Relaxed structures from a DFT study of interstitial Li at the threading screw (c-type) dislocation in GaN (P63mc)

They can include metastable forms and reference structures, such as a clean host or a free molecule. Learned potentials proposed many of the starting structures, and made any amorphous part.

The defect in the dipole's cell (Ga336LiN336, charge -1), relaxed in r2SCAN:
673
Lattice="17.5781 -19.2567 2.5678 20.6375 19.2567 -2.5087 0 0 10.3674" pbc="T T T"
N 15.411 13.272 -1.386
N 16.976 10.526 -1.334
N 23.314 10.566 -1.302
N 24.903 13.325 -1.288
N 20.142 10.553 -1.239
N 18.56 13.31 -1.181
N 21.731 13.323 -1.156
N 23.31 16.089 -0.985
Ga 13.748 8.702 -0.912
Ga 26.522 8.721 -0.889
N 20.144 16.079 -0.939
Ga 15.357 11.44 -0.792
Ga 15.338 5.953 -0.656
Ga 24.908 5.994 -0.684
Ga 16.942 8.7 -0.679
Ga 23.324 8.731 -0.668
Ga 24.928 11.472 -0.73
Ga 20.133 8.718 -0.596
Ga 18.539 11.459 -0.613
Ga 21.733 11.471 -0.594
Ga 16.946 14.208 -0.562
Ga 18.534 5.964 -0.509
Ga 21.724 5.979 -0.516
Ga 20.136 14.211 -0.453
Ga 23.329 14.218 -0.504
Ga 23.304 3.239 -0.359
Ga 16.941 3.216 -0.328
Ga 20.127 3.227 -0.284
N 4.261 3.243 -0.248
Ga 18.547 16.957 -0.232
Ga 21.724 16.963 -0.218
Ga 12.193 0.463 0.022
Ga 15.371 0.468 -0.009
Ga 18.543 0.47 -0.001
Ga 21.696 0.481 0.001
Ga 24.815 0.491 -0.025
N 32.858 3.236 0.01
N 7.501 3.233 0.061
N 9.266 0.389 0.235
Ga 2.647 2.289 0.237
Ga 23.367 -2.269 0.363
Ga 5.837 2.287 0.356
Ga 34.49 2.261 0.4
N 28.286 -3.163 0.496
Ga 13.819 -2.286 0.481
N 9.053 5.953 0.505
N 31.227 5.951 0.48
Ga 26.564 -2.264 0.598
Ga 31.317 2.351 0.725
N 29.576 3.171 0.651
N 10.618 8.706 0.699
N 29.658 8.727 0.735
Ga 24.971 -5.025 0.778
N 8.95 -3.151 0.778
N 10.739 3.217 0.81
N 7.434 -5.931 0.921
Ga 12.241 -5.028 0.908
Ga 10.634 -2.246 0.939
Ga 9.053 2.387 0.875
Ga 7.397 5.034 0.875
Ga 32.889 5.037 0.859
N 28.059 5.968 0.925
Li 29.602 0.546 0.996
N 12.218 5.948 0.975
N 13.789 8.7 1.043
Ga 10.649 -7.778 1.142
Ga 26.567 -7.778 1.08
N 26.485 8.733 1.068
Ga 28.158 -4.99 1.187
N 31.48 -3.241 1.157
Ga 8.985 7.783 1.152
N 15.396 11.431 1.161
N 24.901 11.497 1.226
N 5.823 -3.169 1.319
N 26.383 3.289 1.318
Ga 29.694 4.996 1.311
N 15.364 5.924 1.301
N 24.864 5.999 1.269
N 16.961 8.687 1.274
N 23.299 8.739 1.285
N 18.553 11.468 1.341
Ga 9.065 -4.99 1.364
N 13.791 3.141 1.44
Ga 10.582 5.028 1.394
N 18.539 5.938 1.445
N 21.709 5.96 1.438
N 20.13 8.714 1.357
N 21.723 11.487 1.36
N 16.98 14.227 1.393
Ga 7.48 -7.778 1.499
Ga 29.739 -7.787 1.453
N 34.561 -3.178 1.537
N 27.739 0.548 1.514
Ga 12.161 7.792 1.54
Ga 28.116 7.799 1.543
N 20.142 14.239 1.501
N 23.314 14.252 1.451
Ga 29.904 -2.265 1.637
N 16.954 3.17 1.629
N 23.278 3.204 1.595
Ga 31.362 -5.072 1.696
N 7.172 -0.376 1.665
N 20.123 3.187 1.671
Ga 13.753 10.542 1.651
Ga 26.524 10.563 1.717
N 18.556 16.997 1.724
N 21.724 17.002 1.738
Ga 5.882 -5.036 1.788
N 4.188 -0.393 1.81
Ga 26.489 5.114 1.815
Ga 15.342 7.787 1.842
Ga 24.915 7.834 1.847
Ga 7.404 -2.257 1.892
N 1.073 -0.412 1.859
N 33.137 -0.364 1.86
N 36.176 -0.414 1.926
N 15.395 0.397 1.947
N 24.829 0.423 1.924
Ga 27.928 2.323 1.871
Ga 13.746 5.031 1.871
Ga 16.952 10.526 1.898
Ga 23.329 10.569 1.929
Ga 15.376 13.248 1.852
Ga 24.932 13.316 1.94
N 12.243 0.292 1.977
N 18.553 0.421 1.954
N 21.705 0.431 1.956
Ga 18.54 7.793 1.999
Ga 21.729 7.812 2
Ga 20.137 10.552 1.991
Ga 18.543 13.292 2.049
Ga 12.223 2.221 2.056
Ga 16.94 5.045 2.097
Ga 23.317 5.071 2.074
Ga 21.735 13.306 2.075
Ga 4.261 -2.282 2.193
Ga 32.95 -2.262 2.163
N 30.311 -0.522 2.172
Ga 24.882 2.321 2.245
N 2.641 2.353 2.193
Ga 20.132 5.055 2.158
Ga 23.33 16.056 2.243
N 15.424 -16.022 2.314
N 18.63 -16.018 2.256
N 17 -2.338 2.274
N 20.182 -2.329 2.252
N 23.37 -2.33 2.321
Ga 8.81 0.344 2.31
Ga 15.369 2.29 2.317
N 5.817 2.38 2.306
Ga 20.133 16.043 2.289
N 13.828 -2.362 2.433
Ga 18.544 2.302 2.392
Ga 21.719 2.311 2.382
N 34.5 2.361 2.361
N 17.014 -13.285 2.507
N 20.221 -13.282 2.513
N 18.602 -5.074 2.481
N 21.795 -5.07 2.527
N 18.612 -10.548 2.608
N 17.008 -7.814 2.63
N 20.208 -7.81 2.615
N 15.41 -5.084 2.583
N 26.592 -2.331 2.566
Ga 2.633 0.463 2.596
Ga 5.732 0.474 2.589
N 13.807 -13.283 2.658
N 23.43 -13.288 2.693
N 15.408 -10.551 2.687
N 21.816 -10.546 2.685
N 24.99 -5.058 2.732
Ga 16.984 -0.455 2.697
Ga 20.142 -0.447 2.694
Ga 23.295 -0.437 2.708
Ga 26.499 -0.38 2.651
Ga 34.631 0.458 2.71
Ga 37.723 0.458 2.678
N 31.316 2.421 2.67
Ga 17.037 -16.972 2.81
N 13.809 -7.821 2.796
N 23.407 -7.805 2.754
Ga 13.835 -0.46 2.753
Ga 31.684 0.535 2.786
N 8.969 2.27 2.831
N 7.427 5.062 2.829
N 32.872 5.101 2.811
N 25.014 -10.554 2.917
N 12.199 -10.545 2.913
N 12.228 -5.094 2.861
N 10.677 -2.423 2.9
N 26.592 -7.812 3.035
Ga 18.6 -3.204 2.973
Ga 21.779 -3.195 3.003
Ga 4.217 3.216 2.98
Ga 15.431 -14.224 3.132
Ga 18.618 -14.219 3.064
N 10.609 -7.776 3.099
N 28.17 -5.094 3.14
Ga 15.434 -3.214 3.065
Ga 10.716 -0.538 3.11
N 9.032 7.769 3.11
Ga 21.8 -14.219 3.15
Ga 17.021 -11.47 3.241
Ga 20.205 -11.464 3.242
Ga 17.021 -5.963 3.203
Ga 20.199 -5.954 3.179
Ga 24.97 -3.162 3.161
Ga 15.43 -8.721 3.343
Ga 18.612 -8.713 3.257
Ga 21.794 -8.707 3.323
Ga 23.378 -5.943 3.306
N 9.011 -4.995 3.325
Ga 7.385 3.182 3.274
Ga 32.932 3.229 3.257
N 29.643 5.017 3.27
Ga 13.833 -11.467 3.391
Ga 23.385 -11.467 3.404
N 29.782 -7.798 3.409
Ga 13.848 -5.98 3.384
Ga 12.298 -3.245 3.365
N 10.627 4.973 3.356
Ga 24.968 -8.715 3.538
N 7.436 -7.757 3.457
N 12.203 7.756 3.498
N 28.071 7.788 3.501
Ga 12.236 -8.714 3.572
Ga 26.535 -5.964 3.601
N 31.43 -5.116 3.644
N 29.853 -2.629 3.552
N 13.789 10.533 3.607
Ga 10.647 -11.482 3.682
Ga 10.654 -5.941 3.728
N 5.849 -4.982 3.746
Ga 28.12 -3.261 3.703
Ga 8.982 5.931 3.729
Ga 31.292 5.935 3.701
N 26.49 10.561 3.673
N 27.962 2.278 3.805
N 13.792 4.988 3.828
N 26.453 5.062 3.769
N 15.373 7.767 3.798
N 24.89 7.813 3.801
N 15.382 13.301 3.804
Ga 9.064 -8.703 3.902
Ga 28.147 -8.709 3.872
N 7.434 -2.173 3.852
Ga 29.659 3.175 3.861
Ga 10.572 8.706 3.926
N 16.967 10.537 3.851
N 20.138 10.556 3.945
N 23.312 10.568 3.883
N 24.9 13.326 3.896
Ga 29.739 -5.956 4.034
Ga 9.081 -3.17 3.983
Ga 29.805 -0.712 3.983
N 12.239 2.177 4.001
Ga 10.566 3.141 4.004
N 23.295 5.046 4.028
N 18.549 7.782 3.952
N 21.72 7.8 3.953
Ga 29.704 8.71 3.963
N 18.549 13.317 4.003
N 21.725 13.327 4.029
Ga 7.48 -5.936 4.149
N 32.975 -2.256 4.116
N 4.263 -2.233 4.149
N 16.959 5.015 4.052
N 20.13 5.03 4.112
N 24.857 2.291 4.2
Ga 12.152 5.937 4.202
Ga 28.115 5.955 4.156
N 20.124 16.086 4.246
N 23.301 16.092 4.2
N 15.374 2.248 4.271
N 18.545 2.266 4.346
N 21.71 2.277 4.337
Ga 13.747 8.706 4.271
Ga 26.524 8.72 4.295
Ga 31.385 -3.324 4.407
Ga 15.345 11.456 4.391
Ga 5.902 -3.18 4.545
N 2.665 0.504 4.548
N 5.86 0.537 4.521
Ga 15.339 5.954 4.528
Ga 24.913 5.992 4.503
Ga 16.938 8.706 4.504
Ga 23.325 8.731 4.517
Ga 24.928 11.472 4.454
N 20.136 -0.485 4.648
N 26.398 -0.47 4.645
N 37.705 0.497 4.632
Ga 26.49 3.257 4.55
Ga 20.131 8.721 4.588
Ga 18.535 11.464 4.571
Ga 21.73 11.473 4.591
Ga 16.935 14.215 4.62
N 13.768 -0.511 4.708
N 16.962 -0.493 4.651
N 23.287 -0.483 4.661
N 31.373 0.467 4.735
N 34.541 0.488 4.667
Ga 13.738 3.203 4.663
Ga 18.535 5.966 4.675
Ga 21.725 5.981 4.668
Ga 20.129 14.215 4.732
Ga 23.326 14.22 4.68
N 17.041 -16.91 4.767
Ga 34.518 -3.22 4.751
Ga 28.051 0.46 4.831
Ga 23.313 3.243 4.824
N 18.585 -3.229 4.928
Ga 7.513 -0.406 4.906
N 4.262 3.244 4.937
Ga 16.944 3.216 4.856
Ga 20.132 3.226 4.9
N 18.619 -14.168 5.019
N 15.383 -3.236 5.021
N 21.786 -3.226 4.96
Ga 4.272 -0.451 5.046
Ga 18.521 16.957 4.957
Ga 21.711 16.964 4.967
N 15.425 -14.165 5.087
N 21.811 -14.164 5.104
N 20.203 -5.965 5.133
N 24.993 -3.222 5.124
Ga 1.079 -0.462 5.093
Ga 32.929 -0.494 5.138
N 10.465 -0.408 5.09
Ga 24.872 0.512 5.121
N 17.013 -11.435 5.194
N 20.213 -11.435 5.195
N 18.609 -8.702 5.21
N 16.999 -5.968 5.156
Ga 36.12 -0.476 5.167
Ga 12.194 0.463 5.206
Ga 15.374 0.468 5.175
Ga 18.552 0.471 5.184
Ga 21.721 0.483 5.185
N 7.502 3.233 5.245
N 32.845 3.227 5.209
N 13.813 -11.433 5.345
N 15.405 -8.702 5.297
N 21.812 -8.704 5.277
N 13.792 -5.967 5.34
N 23.409 -5.965 5.263
N 12.163 -3.21 5.328
N 23.413 -11.447 5.359
N 9.266 0.389 5.42
Ga 2.648 2.29 5.421
Ga 15.457 -16.042 5.543
Ga 18.627 -16.043 5.486
N 12.198 -8.706 5.528
N 25.012 -8.718 5.495
Ga 16.997 -2.285 5.504
Ga 20.182 -2.279 5.481
Ga 23.367 -2.263 5.549
Ga 5.837 2.287 5.54
N 10.61 -11.468 5.64
N 26.607 -5.962 5.563
Ga 34.486 2.267 5.581
Ga 17.028 -13.294 5.738
Ga 20.205 -13.291 5.744
N 10.59 -5.94 5.687
Ga 18.604 -5.035 5.711
N 28.218 -3.187 5.674
Ga 13.819 -2.285 5.665
N 9.054 5.954 5.689
N 31.234 5.957 5.661
Ga 18.613 -10.54 5.839
N 28.195 -8.725 5.83
Ga 20.203 -7.785 5.846
Ga 15.421 -5.041 5.813
Ga 21.79 -5.028 5.757
Ga 26.545 -2.244 5.757
Ga 31.286 2.205 5.834
N 29.609 3.187 5.821
Ga 13.851 -13.288 5.89
Ga 23.383 -13.298 5.921
Ga 15.43 -10.542 5.918
Ga 21.796 -10.539 5.915
N 9.021 -8.705 5.859
Ga 17.018 -7.79 5.861
N 10.62 8.707 5.882
N 29.658 8.723 5.92
Ga 13.83 -7.795 6.026
Ga 23.388 -7.783 5.983
N 29.785 -5.949 5.994
Ga 24.971 -5.013 5.961
N 8.949 -3.15 5.962
N 10.74 3.217 5.995
Ga 32.881 5.017 6.041
Ga 12.238 -10.551 6.139
Ga 24.979 -10.55 6.146
N 7.432 -5.93 6.105
Ga 12.241 -5.027 6.092
Ga 10.633 -2.246 6.123
Ga 9.054 2.386 6.059
Ga 7.398 5.035 6.059
N 28.072 5.952 6.112
N 12.219 5.949 6.158
N 13.791 8.7 6.226
Ga 10.649 -7.777 6.326
Ga 26.563 -7.78 6.265
N 31.384 -3.167 6.343
Ga 8.987 7.784 6.336
N 26.488 8.725 6.251
N 15.392 11.443 6.343
Ga 28.137 -4.997 6.374
N 24.903 11.493 6.409
Ga 9.064 -4.99 6.549
N 5.819 -3.168 6.504
N 26.474 3.178 6.5
Ga 29.718 4.989 6.495
N 15.366 5.924 6.484
N 24.893 5.96 6.456
N 16.961 8.69 6.458
N 20.134 8.71 6.541
N 23.31 8.724 6.471
N 18.554 11.468 6.525
N 21.726 11.482 6.544
Ga 29.737 -7.78 6.632
N 13.793 3.14 6.624
Ga 10.582 5.028 6.577
N 18.543 5.936 6.629
N 21.72 5.951 6.622
N 16.981 14.233 6.574
N 23.315 14.251 6.634
Ga 7.479 -7.777 6.683
N 34.525 -3.166 6.711
Ga 29.719 -2.21 6.687
Ga 12.162 7.792 6.723
Ga 28.117 7.787 6.726
N 20.144 14.239 6.685
N 28.225 0.349 6.832
N 16.96 3.169 6.813
N 23.316 3.185 6.782
Ga 13.756 10.541 6.836
Ga 31.323 -5.031 6.876
N 7.168 -0.375 6.85
N 20.137 3.182 6.855
Ga 26.525 10.557 6.9
N 18.558 16.998 6.909
N 21.726 17.002 6.921
Ga 5.88 -5.035 6.972
N 1.042 -0.41 7.046
N 4.176 -0.393 6.995
Ga 28.114 2.283 6.977
Ga 26.522 5.05 6.987
Ga 15.344 7.787 7.026
Ga 24.927 7.809 7.029
Ga 15.372 13.263 7.031
Ga 7.401 -2.256 7.077
N 32.905 -0.378 7.102
N 36.094 -0.411 7.12
N 15.402 0.396 7.13
N 18.569 0.42 7.138
N 21.747 0.426 7.139
N 24.935 0.411 7.084
Ga 13.747 5.031 7.054
Ga 16.95 10.53 7.081
Ga 23.333 10.56 7.112
Ga 24.933 13.313 7.124
N 29.509 -0.291 7.21
N 12.246 0.292 7.161
Ga 12.225 2.222 7.24
Ga 18.541 7.793 7.182
Ga 21.734 7.806 7.183
Ga 20.139 10.55 7.175
Ga 18.543 13.293 7.232
Ga 16.943 5.044 7.281
Ga 20.138 5.052 7.342
Ga 23.33 5.058 7.258
Ga 21.736 13.303 7.258
N 18.632 -16.017 7.441
Ga 4.256 -2.282 7.377
N 20.194 -2.329 7.436
Ga 32.904 -2.296 7.36
Ga 24.928 2.304 7.441
N 2.633 2.352 7.377
Ga 23.331 16.055 7.426
N 15.427 -16.02 7.499
N 17.005 -2.338 7.458
N 23.398 -2.33 7.508
Ga 8.808 0.344 7.495
Ga 15.373 2.29 7.501
N 34.466 2.349 7.537
N 5.814 2.379 7.489
Ga 20.135 16.044 7.474
N 13.83 -2.362 7.616
Ga 18.552 2.301 7.576
Ga 21.738 2.308 7.566
N 17.015 -13.284 7.692
N 20.222 -13.281 7.698
N 18.605 -5.073 7.665
N 21.802 -5.067 7.711
N 26.632 -2.384 7.732
N 13.805 -13.286 7.846
N 18.613 -10.547 7.792
N 17.009 -7.813 7.814
N 20.21 -7.808 7.799
N 15.412 -5.083 7.767
Ga 26.519 -0.471 7.846
Ga 2.615 0.462 7.779
Ga 5.726 0.474 7.772
N 31.248 2.407 7.838
N 23.431 -13.286 7.878
N 15.408 -10.551 7.871
N 21.818 -10.545 7.869
N 23.41 -7.804 7.937
N 25 -5.059 7.916
Ga 13.839 -0.46 7.936
Ga 16.993 -0.454 7.88
Ga 20.164 -0.447 7.876
Ga 23.346 -0.437 7.891
Ga 34.506 0.446 7.887
Ga 31.37 0.527 7.911
Ga 37.675 0.455 7.861
Ga 17.037 -16.971 7.995
N 13.81 -7.82 7.98
N 12.229 -5.094 8.044
N 8.967 2.27 8.014
N 7.426 5.061 8.012
N 32.854 5.078 7.997
N 12.2 -10.544 8.096
N 25.017 -10.55 8.102
N 10.678 -2.423 8.083
Ga 18.618 -14.218 8.249
N 26.6 -7.8 8.221
Ga 15.437 -3.213 8.248
Ga 18.607 -3.202 8.157
Ga 21.793 -3.191 8.188
Ga 4.212 3.214 8.163
Ga 15.43 -14.224 8.317
Ga 21.801 -14.217 8.334
N 10.609 -7.777 8.284
N 28.201 -5.073 8.335
Ga 10.717 -0.537 8.292
N 9.032 7.769 8.294
Ga 17.021 -11.469 8.425
Ga 20.206 -11.463 8.426
Ga 18.613 -8.711 8.441
Ga 17.023 -5.962 8.386
Ga 20.203 -5.952 8.363
Ga 24.995 -3.169 8.364
Ga 32.884 3.193 8.411
Ga 15.43 -8.721 8.527
Ga 21.796 -8.706 8.507
Ga 23.385 -5.943 8.49
N 9.011 -4.995 8.509
Ga 12.3 -3.245 8.548
Ga 7.382 3.182 8.457
N 10.626 4.973 8.539
N 29.631 5.01 8.461
Ga 13.831 -11.471 8.575
Ga 23.387 -11.464 8.588
N 7.435 -7.76 8.64
N 29.787 -7.798 8.59
Ga 13.85 -5.979 8.568
Ga 24.974 -8.708 8.722
N 29.926 -2.475 8.653
N 12.203 7.754 8.681
N 28.068 7.789 8.683
Ga 12.237 -8.713 8.756
Ga 26.552 -5.949 8.79
N 31.418 -5.081 8.824
N 13.793 10.527 8.792
Ga 10.65 -11.482 8.866
Ga 10.654 -5.941 8.912
N 5.849 -4.984 8.93
Ga 28.199 -3.243 8.896
N 27.919 2.269 8.932
N 26.446 5.056 8.94
Ga 8.98 5.93 8.913
Ga 31.283 5.927 8.887
N 26.49 10.561 8.856
N 7.434 -2.174 9.035
N 13.791 4.988 9.012
N 15.375 7.765 8.982
N 24.89 7.811 8.981
Ga 9.064 -8.706 9.086
Ga 28.15 -8.707 9.055
Ga 29.623 3.169 9.067
N 18.552 7.778 9.134
N 21.721 7.798 9.136
Ga 10.572 8.705 9.11
Ga 29.702 8.709 9.146
Ga 29.752 -5.965 9.226
Ga 9.082 -3.17 9.166
Ga 29.596 -0.69 9.224
N 12.237 2.177 9.184
Ga 10.564 3.141 9.186
N 16.958 5.014 9.235
N 23.293 5.041 9.211
Ga 7.48 -5.938 9.332
N 32.994 -2.256 9.304
N 4.264 -2.234 9.333
N 20.129 5.029 9.294
Ga 28.104 5.958 9.335
N 24.847 2.27 9.394
Ga 12.151 5.936 9.386
N 15.371 2.247 9.454
N 18.54 2.265 9.53
N 21.701 2.275 9.518
Ga 31.39 -3.289 9.594
Ga 5.902 -3.181 9.728
N 2.663 0.503 9.73
N 5.86 0.536 9.704
Ga 26.472 3.267 9.735
N 26.233 -0.592 9.767
N 16.955 -0.494 9.833
N 20.119 -0.489 9.827
N 23.244 -0.492 9.836
N 34.516 0.498 9.826
N 37.697 0.497 9.811
Ga 13.736 3.203 9.846
Ga 34.525 -3.219 9.949
N 13.766 -0.512 9.892
N 31.247 0.386 9.868
N 17.024 -16.914 9.95
Ga 27.759 0.501 10.007
N 18.583 -3.232 10.111
N 21.784 -3.231 10.143
Ga 7.513 -0.406 10.088
N 18.614 -14.173 10.203
N 15.382 -3.237 10.204
Ga 4.271 -0.451 10.228
N 15.416 -14.177 10.272
N 21.808 -14.165 10.287
N 16.998 -5.97 10.34
N 20.202 -5.968 10.316
N 24.998 -3.24 10.323
Ga 1.074 -0.461 10.272
Ga 32.891 -0.476 10.289
Ga 36.102 -0.467 10.34
N 10.465 -0.408 10.272
N 17.01 -11.441 10.378
N 20.211 -11.437 10.379
N 18.607 -8.704 10.394
N 23.408 -5.972 10.446
N 13.807 -11.443 10.53
N 23.412 -11.448 10.542
N 15.403 -8.707 10.481
N 21.811 -8.706 10.46
N 13.791 -5.969 10.524
N 12.163 -3.211 10.512
Ga 15.432 -16.058 10.725
Ga 18.615 -16.048 10.669
N 12.197 -8.709 10.712
N 25.014 -8.717 10.679
N 26.619 -5.957 10.748
Ga 16.996 -2.286 10.687
Ga 20.18 -2.281 10.663
N 10.607 -11.475 10.825
Ga 17.02 -13.301 10.921
Ga 20.201 -13.294 10.927
N 10.59 -5.941 10.871
Ga 18.603 -5.037 10.895
Ga 21.79 -5.031 10.94
Ga 18.61 -10.544 11.022
N 9.021 -8.706 11.042
N 28.198 -8.727 11.013
Ga 17.016 -7.793 11.045
Ga 20.202 -7.788 11.029
Ga 15.42 -5.042 10.997
Ga 13.837 -13.303 11.068
Ga 23.381 -13.299 11.104
Ga 15.425 -10.549 11.1
Ga 21.794 -10.541 11.098
Ga 13.83 -7.797 11.21
Ga 23.387 -7.787 11.167
N 29.801 -5.959 11.183
Ga 12.235 -10.555 11.323
Ga 24.98 -10.55 11.329
